Relaxed surfaces of InAsS4 (I-4)

Miller indices refer to the conventional cell with roughly a = 5.9 Å, c = 9.4 Å. A slab's termination, or an adsorbate's site, needn't be the most stable one. Unless it was free, the lattice is the bulk crystal's, which may come from another functional.

A (121) slab (8 As, 8 In and 32 S atoms), relaxed in r2SCAN+rVV10 with the first 18 atoms held:
48
Lattice="6.1664 0 0 1.7462 10.0016 0 0 0 33.8154" pbc="T T F"
S 6.709 5.393 13.408
As 2.192 9.649 13.936
S 6.282 9.142 14.344
In 6.166 3.252 14.551
S 3.85 2.515 15.076
S 3.405 5.961 15.376
S 3.18 9.811 15.868
As 3.083 4.065 16.396
S 1.007 3.559 16.804
In 2.638 7.67 17.011
S 6.488 6.933 17.536
S 4.296 0.377 17.837
S 4.071 4.227 18.328
As 5.721 8.483 18.857
S 3.644 7.977 19.264
In 3.529 2.087 19.472
S 1.213 1.349 19.997
S 6.933 4.795 20.297
S 5.788 9.123 7.683
S 3.447 2.576 7.946
S 2.883 6.381 7.989
In 1.679 8.222 8.918
As 3.188 0.662 8.961
S 1.04 0.419 9.391
In 2.696 4.448 9.449
S 6.551 3.695 10.107
S 5.876 7.171 10.443
S 4.269 0.893 10.855
As 5.764 5.173 11.467
S 3.67 4.718 11.762
In 5.234 8.944 12.139
S 2.953 8.105 12.577
S 0.769 1.536 12.901
S 6.689 8.632 20.787
As 6.635 2.89 21.339
S 4.548 2.394 21.715
In 6.096 6.481 21.948
S 3.645 6.038 22.089
S 1.549 3.033 23.196
S 3.754 9.158 23.674
As 3.026 7.114 23.873
S 7.051 6.832 24.212
In 0.859 1.167 24.766
S 4.435 4.202 24.857
S 4.602 0.952 25.106
S 4.201 6.095 25.575
As 4.046 2.579 26.546
S 1.886 2.139 26.781

A (211) slab (8 As, 8 In and 32 S atoms), relaxed in r2SCAN+rVV10 with the first 17 atoms held:
48
Lattice="6.1664 0 0 -1.7462 10.0016 0 0 0 33.5974" pbc="T T F"
S -0.115 4.128 14.027
As 3.974 4.771 14.126
S 5.845 0.281 14.551
In 3.529 1.166 14.741
S 3.653 6.802 14.836
S 2.986 3.454 15.549
S 0.776 9.711 16.487
As 0.446 0.353 16.586
S 0.57 5.864 17.011
In 4.42 6.749 17.201
S 0.124 2.384 17.297
S 3.878 9.038 18.009
S 3.414 5.293 18.948
As 1.337 5.936 19.046
S 3.207 1.446 19.472
In 0.891 2.331 19.662
S 1.016 7.968 19.757
S -0.26 3.838 7.118
S 3.952 8.646 7.467
S 2.77 7.056 8.013
In 4.115 5.086 8.388
S 2.765 3.031 9.029
As 0.669 3.528 9.065
S 0.684 9.187 9.586
In 4.407 9.735 9.643
S 0.155 5.519 9.926
S 5.745 2.132 10.329
S 3.469 8.561 11.623
As 1.397 9.242 11.629
S 3.183 4.71 12.076
S 2.829 1.263 12.344
In 0.913 5.651 12.393
S 0.307 7.948 13.019
S 0.321 4.622 20.443
S -0.123 0.858 21.388
As 3.976 1.53 21.505
S 4.09 7.05 22.035
S 3.693 3.591 22.134
In 1.786 7.917 22.171
S 2.915 0.226 22.864
S 0.74 6.596 23.979
As 4.829 7.285 24.109
S 0.668 3.118 24.433
In 4.328 3.554 24.539
S 4.411 9.191 24.948
S 3.88 5.807 25.459
As 1.177 1.647 25.919
S 3.34 1.802 26.04

A (001) slab (12 As, 12 In and 48 S atoms), relaxed in r2SCAN+rVV10 with the first 22 atoms held:
72
Lattice="8.0657 0 0 0 8.0657 0 0 0 42.3287" pbc="T T F"
S 1.847 0.183 17.66
S 2.185 3.85 17.66
S 5.88 4.216 17.66
S 6.218 7.883 17.66
In 4.033 0 18.832
In 0 4.033 18.832
S 7.883 1.847 20.004
S 4.216 2.185 20.004
S 3.85 5.88 20.004
S 0.183 6.218 20.004
As 6.049 2.016 21.164
As 2.016 6.049 21.164
S 5.88 0.183 22.324
S 6.218 3.85 22.324
S 1.847 4.216 22.324
S 2.185 7.883 22.324
In 0 0 23.497
In 4.033 4.033 23.497
S 3.85 1.847 24.669
S 0.183 2.185 24.669
S 7.883 5.88 24.669
S 4.216 6.218 24.669
S 6.016 0.174 8.031
As 7.394 6.592 8.108
S 1.898 0.921 8.172
S 2.115 2.992 8.202
S 6.206 4.776 8.413
In 3.898 0.195 9.422
In 0.13 3.647 9.486
S 3.795 5.993 10.468
S 4.259 2.323 10.692
S 0.116 5.945 10.661
S 7.87 1.628 10.849
As 2.047 6.109 11.757
As 6.012 1.977 11.906
S 1.898 4.269 12.914
S 2.155 7.922 12.94
S 5.794 0.158 13.092
S 6.256 3.807 13.07
In 8.035 0.002 14.16
In 4.046 4.043 14.164
S 3.829 1.85 15.322
S 0.183 2.192 15.325
S 7.882 5.885 15.341
S 4.194 6.206 15.373
As 2.008 2.018 16.497
As 6.046 6.049 16.503
As 2.017 2.017 25.825
As 6.05 6.053 25.832
S 1.851 0.179 26.983
S 2.172 3.866 26.96
S 5.882 4.229 27.002
S 6.224 7.875 27.008
In 4.031 0.025 28.168
In 0.006 4.014 28.167
S 4.187 2.265 29.238
S 7.836 1.803 29.259
S 3.884 5.905 29.389
S 0.231 6.162 29.416
As 6.006 2.045 30.423
As 2.071 6.01 30.572
S 5.658 0.187 31.48
S 6.353 3.798 31.637
S 1.907 7.941 31.669
S 1.956 4.262 31.86
In 7.675 7.928 32.844
In 4.224 4.16 32.906
S 0.739 1.852 33.916
S 7.02 5.943 34.128
As 2.555 0.664 34.222
S 4.949 6.159 34.157
S 4.203 2.041 34.297
